Relaxed structures from a DFT study of one Cr atom on free-standing graphene with a 21.8° tilt boundary of pentagons and heptagons

They can include metastable forms and reference structures, such as a clean host or a free molecule. Learned potentials proposed many of the starting structures, and made any amorphous part.

A slab (C96Cr, net moment 4 μB), relaxed in r2SCAN+rVV10:
97
Lattice="13.051 0 0 0 19.346 0 0 0 14" pbc="T T F"
C 1.516 0.013 5.903
C 2.908 0.004 5.887
C 8.039 -0.002 5.874
C 9.425 -0.002 5.86
C 5.108 0.718 5.87
C 11.631 0.719 5.862
C 3.757 1.106 5.866
C 10.279 1.103 5.851
C 0.96 1.395 5.872
C 7.487 1.384 5.867
C 6.094 1.71 5.866
C 12.616 1.714 5.864
C 3.269 2.379 5.865
C 9.793 2.375 5.853
C 1.857 2.524 5.868
C 8.38 2.517 5.86
C 5.62 3.083 5.866
C 12.143 3.085 5.863
C 4.226 3.412 5.868
C 10.75 3.411 5.861
C 1.396 3.87 5.871
C 7.921 3.866 5.868
C 0.011 4.161 5.873
C 6.537 4.159 5.873
C 3.753 4.738 5.878
C 10.278 4.736 5.876
C 2.333 4.94 5.88
C 8.857 4.937 5.878
C 6.073 5.514 5.888
C 12.598 5.514 5.888
C 4.69 5.807 5.893
C 11.215 5.807 5.892
C 1.859 6.264 5.901
C 8.384 6.262 5.9
C 0.465 6.59 5.907
C 6.991 6.589 5.907
C 4.231 7.155 5.917
C 10.756 7.154 5.918
C 2.817 7.298 5.923
C 9.342 7.297 5.924
C 6.517 7.961 5.934
C 13.042 7.962 5.935
C 5.125 8.287 5.939
C 11.65 8.287 5.94
C 4.229 15.93 5.945
C 10.747 15.931 5.944
C 5.622 16.26 5.938
C 12.14 16.257 5.944
C 1.864 16.813 5.945
C 8.378 16.824 5.924
C 3.274 16.965 5.929
C 9.792 16.968 5.917
C 6.095 17.632 5.912
C 12.604 17.63 5.919
C 7.486 17.959 5.903
C 3.759 18.24 5.904
C 10.274 18.239 5.879
C 5.108 18.626 5.895
C 11.628 18.625 5.878
C 2.332 8.568 5.956
C 8.857 8.568 5.957
C 0.978 8.954 5.96
C 7.503 8.954 5.96
C 3.184 9.671 5.976
C 4.57 9.671 5.966
C 9.709 9.671 5.978
C 11.096 9.672 5.968
C 0.979 10.389 5.983
C 7.504 10.388 5.982
C 2.332 10.775 5.991
C 8.857 10.775 5.992
C 5.125 11.055 5.977
C 11.65 11.055 5.979
C 6.517 11.381 5.981
C 13.044 11.382 5.983
C 2.818 12.044 5.989
C 9.343 12.045 5.99
C 4.232 12.188 5.983
C 10.757 12.189 5.985
C 0.467 12.753 5.984
C 6.991 12.753 5.98
C 1.86 13.079 5.984
C 8.385 13.08 5.982
C 4.691 13.535 5.976
C 11.215 13.536 5.978
C 6.074 13.829 5.971
C 12.599 13.83 5.978
C 2.334 14.402 5.971
C 8.857 14.404 5.967
C 3.755 14.606 5.967
C 10.278 14.605 5.966
C 0.011 15.182 5.965
C 6.539 15.183 5.955
C 1.398 15.473 5.961
C 7.921 15.477 5.95
C 0.958 17.959 5.955
Cr 1.206 18.386 8.149

A slab (C96Cr, net moment 4 μB), relaxed in r2SCAN+rVV10:
97
Lattice="13.051 0 0 0 19.346 0 0 0 14" pbc="T T F"
C 1.499 0 5.924
C 2.884 0 5.914
C 8.012 0 5.933
C 5.087 0.721 5.909
C 3.736 1.105 5.91
C 0.947 1.389 5.925
C 7.466 1.383 5.921
C 6.072 1.711 5.91
C 12.613 1.723 5.947
C 3.252 2.378 5.908
C 9.772 2.384 5.943
C 1.84 2.522 5.913
C 8.36 2.52 5.922
C 5.601 3.085 5.906
C 12.131 3.087 5.93
C 4.208 3.413 5.905
C 10.732 3.414 5.929
C 1.379 3.869 5.912
C 7.902 3.868 5.909
C 6.518 4.161 5.905
C 13.047 4.163 5.915
C 3.736 4.739 5.904
C 10.261 4.738 5.913
C 2.315 4.94 5.906
C 8.839 4.938 5.909
C 6.055 5.515 5.902
C 12.581 5.517 5.909
C 4.671 5.809 5.902
C 11.197 5.809 5.908
C 1.842 6.264 5.905
C 8.366 6.264 5.903
C 0.448 6.592 5.905
C 6.973 6.591 5.902
C 4.212 7.156 5.902
C 10.738 7.156 5.904
C 2.798 7.299 5.903
C 9.324 7.298 5.902
C 6.499 7.964 5.901
C 13.024 7.964 5.904
C 5.105 8.29 5.901
C 11.631 8.289 5.902
C 2.312 8.569 5.903
C 8.838 8.569 5.9
C 0.959 8.955 5.903
C 7.485 8.954 5.9
C 3.164 9.673 5.902
C 4.551 9.673 5.901
C 9.689 9.673 5.9
C 11.076 9.673 5.901
C 0.959 10.391 5.902
C 7.485 10.392 5.899
C 2.312 10.777 5.901
C 8.838 10.777 5.898
C 5.105 11.057 5.9
C 11.63 11.057 5.901
C 6.499 11.383 5.899
C 13.024 11.382 5.901
C 2.798 12.048 5.9
C 9.324 12.048 5.899
C 4.212 12.19 5.899
C 10.738 12.19 5.9
C 0.448 12.755 5.901
C 6.973 12.756 5.898
C 1.842 13.082 5.901
C 8.366 13.083 5.899
C 4.671 13.538 5.899
C 11.197 13.537 5.902
C 6.055 13.831 5.898
C 12.581 13.83 5.904
C 2.315 14.406 5.902
C 8.839 14.408 5.903
C 3.736 14.608 5.9
C 10.261 14.608 5.907
C 6.518 15.185 5.9
C 13.047 15.183 5.909
C 1.379 15.477 5.908
C 7.902 15.478 5.905
C 4.208 15.934 5.902
C 10.732 15.933 5.922
C 5.601 16.261 5.902
C 12.13 16.26 5.923
C 1.84 16.824 5.91
C 8.361 16.827 5.917
C 3.252 16.968 5.906
C 9.772 16.963 5.936
C 6.072 17.635 5.907
C 12.612 17.623 5.941
C 0.947 17.957 5.923
C 7.466 17.963 5.918
C 3.736 18.241 5.909
C 5.087 18.626 5.908
C 9.406 0 5.959
C 11.62 0.722 5.994
C 10.256 1.107 5.975
C 10.257 18.239 5.967
C 11.62 18.623 5.987
Cr 10.985 0.025 8.102

A slab (C96Cr, net moment 2 μB), relaxed in r2SCAN+rVV10:
97
Lattice="13.051 0 0 0 19.346 0 0 0 14" pbc="T T F"
C 1.516 -0.001 6.173
C 2.903 -0.001 6.167
C 8.014 -0.001 6.232
C 9.404 -0.001 6.177
C 5.094 0.722 6.206
C 11.607 0.724 6.157
C 3.748 1.108 6.183
C 10.248 1.106 6.177
C 0.954 1.397 6.221
C 12.602 1.727 6.208
C 3.259 2.383 6.246
C 9.774 2.38 6.246
C 12.602 17.618 6.228
C 0.954 17.948 6.238
C 3.748 18.236 6.195
C 10.248 18.238 6.189
C 5.094 18.622 6.214
C 11.607 18.619 6.165
C 7.469 1.384 6.26
C 6.077 1.713 6.259
C 1.854 2.536 6.27
C 8.362 2.521 6.282
C 5.606 3.087 6.305
C 12.128 3.097 6.284
C 4.213 3.417 6.31
C 10.733 3.416 6.299
C 1.387 3.874 6.334
C 7.906 3.869 6.345
C -0.001 4.167 6.346
C 4.213 15.928 6.346
C 10.733 15.93 6.335
C 12.128 16.249 6.318
C 5.606 16.258 6.338
C 1.854 16.809 6.299
C 8.362 16.825 6.31
C 3.259 16.962 6.274
C 9.774 16.965 6.273
C 6.077 17.632 6.278
C 7.469 17.961 6.276
C 6.523 4.163 6.362
C 3.741 4.742 6.384
C 10.264 4.739 6.38
C 2.322 4.945 6.393
C 8.842 4.94 6.397
C 6.06 5.516 6.429
C 12.586 5.517 6.419
C 4.677 5.81 6.444
C 11.201 5.808 6.437
C 2.322 14.401 6.436
C 8.842 14.406 6.437
C 3.741 14.604 6.427
C 10.264 14.607 6.421
C -0.001 15.178 6.386
C 6.523 15.183 6.4
C 1.387 15.472 6.373
C 7.906 15.477 6.383
C 1.847 6.267 6.473
C 8.371 6.264 6.475
C 0.453 6.593 6.483
C 6.978 6.592 6.488
C 4.218 7.156 6.515
C 10.743 7.155 6.509
C 2.804 7.3 6.539
C 9.329 7.298 6.536
C 6.504 7.963 6.548
C 13.03 7.963 6.544
C 11.637 8.288 6.546
C 4.218 12.189 6.544
C 10.743 12.19 6.536
C 0.453 12.752 6.516
C 6.978 12.754 6.521
C 1.847 13.079 6.509
C 8.371 13.082 6.51
C 4.677 13.535 6.483
C 11.201 13.537 6.474
C 6.06 13.83 6.468
C 12.586 13.829 6.458
C 5.112 8.288 6.552
C 2.319 8.568 6.614
C 8.844 8.568 6.608
C 0.966 8.955 6.604
C 7.491 8.955 6.602
C 3.171 9.672 6.632
C 4.557 9.672 6.592
C 9.697 9.672 6.624
C 11.083 9.672 6.585
C 0.966 10.389 6.612
C 7.491 10.389 6.609
C 2.319 10.776 6.626
C 8.844 10.777 6.619
C 5.112 11.056 6.568
C 11.637 11.057 6.561
C 6.504 11.382 6.567
C 13.03 11.382 6.563
C 2.804 12.045 6.566
C 9.329 12.047 6.561
Cr 12.995 0.01 7.843

A slab (C96Cr, net moment 4 μB), relaxed in r2SCAN+rVV10:
97
Lattice="13.051 0 0 0 19.346 0 0 0 14" pbc="T T F"
C 2.807 7.29 5.847
C 9.332 7.289 5.848
C 6.507 7.953 5.85
C 2.322 8.559 5.842
C 8.847 8.559 5.844
C 0.968 8.945 5.847
C 7.493 8.946 5.847
C 3.173 9.663 5.848
C 5.097 0.708 5.928
C 11.617 0.709 5.904
C 3.749 1.095 5.933
C 10.264 1.095 5.899
C 7.475 1.375 5.898
C 6.084 1.702 5.903
C 12.593 1.705 5.907
C 3.263 2.37 5.905
C 9.781 2.367 5.887
C 1.853 2.521 5.909
C 8.368 2.51 5.886
C 5.612 3.075 5.885
C 12.13 3.077 5.889
C 4.219 3.405 5.884
C 10.737 3.403 5.88
C 1.387 3.862 5.884
C 7.911 3.857 5.873
C 0 4.153 5.88
C 6.528 4.151 5.871
C 3.745 4.729 5.868
C 10.267 4.729 5.867
C 2.324 4.932 5.868
C 8.846 4.93 5.863
C 6.064 5.506 5.86
C 12.588 5.504 5.866
C 4.681 5.8 5.859
C 11.204 5.798 5.861
C 1.85 6.255 5.855
C 8.374 6.254 5.853
C 0.456 6.581 5.856
C 6.981 6.582 5.853
C 4.221 7.146 5.851
C 10.746 7.146 5.854
C 13.033 7.952 5.852
C 5.114 8.279 5.851
C 11.639 8.279 5.854
C 4.559 9.663 5.854
C 9.698 9.663 5.85
C 11.085 9.662 5.856
C 0.968 10.38 5.857
C 7.493 10.38 5.857
C 2.321 10.766 5.858
C 8.847 10.767 5.859
C 5.114 11.047 5.867
C 11.639 11.047 5.869
C 6.506 11.373 5.869
C 13.032 11.372 5.87
C 2.806 12.036 5.874
C 9.331 12.037 5.875
C 4.22 12.18 5.878
C 10.746 12.18 5.878
C 0.455 12.744 5.885
C 6.98 12.745 5.883
C 1.849 13.07 5.888
C 8.374 13.072 5.886
C 4.679 13.527 5.893
C 11.204 13.528 5.892
C 6.063 13.821 5.895
C 12.588 13.82 5.896
C 2.322 14.394 5.904
C 8.846 14.397 5.9
C 3.743 14.597 5.906
C 10.268 14.598 5.902
C 0.001 15.174 5.908
C 6.527 15.175 5.907
C 1.385 15.464 5.913
C 7.91 15.469 5.907
C 4.215 15.922 5.922
C 10.739 15.923 5.913
C 12.133 16.25 5.914
C 5.609 16.251 5.919
C 1.846 16.81 5.926
C 8.37 16.817 5.914
C 3.259 16.956 5.936
C 9.783 16.959 5.918
C 6.083 17.624 5.923
C 12.605 17.621 5.919
C 0.949 17.939 5.923
C 7.476 17.951 5.915
C 3.747 18.228 5.947
C 10.268 18.231 5.921
C 5.098 18.617 5.935
C 11.621 18.615 5.92
C 1.505 19.321 5.944
C 2.897 19.331 5.948
C 8.029 19.335 5.909
C 9.415 19.335 5.91
C 0.947 1.377 5.951
Cr 1.183 0.996 8.158

A slab (C96), relaxed in r2SCAN+rVV10:
96
Lattice="13.051 0 0 0 19.346 0 0 0 14" pbc="T T F"
C 3.254 2.375 6.95
C 5.605 3.083 6.948
C 4.212 3.411 6.944
C 10.737 3.411 6.948
C 1.381 3.866 6.948
C 7.906 3.866 6.948
C 6.523 4.16 6.947
C 3.739 4.736 6.945
C 10.265 4.736 6.948
C 2.317 4.938 6.948
C 8.842 4.938 6.948
C 1.502 0 6.988
C 2.888 0 6.984
C 8.027 0 6.99
C 9.414 0 6.989
C 5.093 0.718 6.972
C 11.619 0.718 6.978
C 3.74 1.105 6.963
C 10.265 1.105 6.969
C 0.947 1.385 6.969
C 7.473 1.385 6.968
C 6.079 1.711 6.961
C 12.605 1.711 6.966
C 9.78 2.375 6.953
C 1.84 2.518 6.954
C 8.366 2.518 6.955
C 12.131 3.083 6.952
C 13.049 4.16 6.95
C 6.059 5.514 6.951
C 12.584 5.514 6.955
C 4.675 5.807 6.953
C 11.201 5.807 6.957
C 1.845 6.263 6.958
C 8.37 6.263 6.956
C 0.451 6.59 6.965
C 6.976 6.59 6.961
C 4.216 7.155 6.968
C 10.741 7.155 6.97
C 2.802 7.298 6.97
C 9.327 7.298 6.968
C 6.502 7.963 6.979
C 13.028 7.963 6.984
C 5.109 8.289 6.985
C 11.634 8.289 6.989
C 2.316 8.569 6.992
C 8.842 8.569 6.986
C 0.963 8.955 7
C 7.488 8.956 6.993
C 3.168 9.673 7.012
C 4.555 9.673 7.009
C 9.693 9.673 7.007
C 11.08 9.673 7.01
C 0.963 10.391 7.026
C 7.488 10.391 7.019
C 2.316 10.778 7.033
C 8.842 10.778 7.027
C 5.109 11.058 7.029
C 11.634 11.058 7.032
C 6.502 11.384 7.033
C 13.028 11.384 7.038
C 2.802 12.048 7.048
C 9.327 12.048 7.046
C 4.216 12.191 7.045
C 10.741 12.191 7.047
C 6.976 12.756 7.048
C 6.523 15.187 7.047
C 1.381 15.48 7.047
C 7.906 15.48 7.047
C 4.212 15.936 7.042
C 10.737 15.936 7.047
C 5.605 16.263 7.036
C 12.131 16.263 7.041
C 1.84 16.828 7.031
C 8.366 16.828 7.033
C 3.254 16.971 7.028
C 9.78 16.972 7.034
C 6.08 17.636 7.016
C 12.605 17.636 7.021
C 0.947 17.962 7.013
C 7.473 17.962 7.013
C 3.74 18.242 7.006
C 10.265 18.242 7.012
C 5.093 18.628 6.998
C 11.619 18.628 7.005
C 0.451 12.756 7.052
C 1.845 13.084 7.056
C 8.37 13.084 7.054
C 4.675 13.539 7.051
C 11.201 13.539 7.055
C 6.059 13.832 7.051
C 12.584 13.832 7.055
C 2.317 14.409 7.054
C 8.842 14.409 7.056
C 3.739 14.611 7.052
C 10.265 14.611 7.056
C 13.049 15.187 7.05
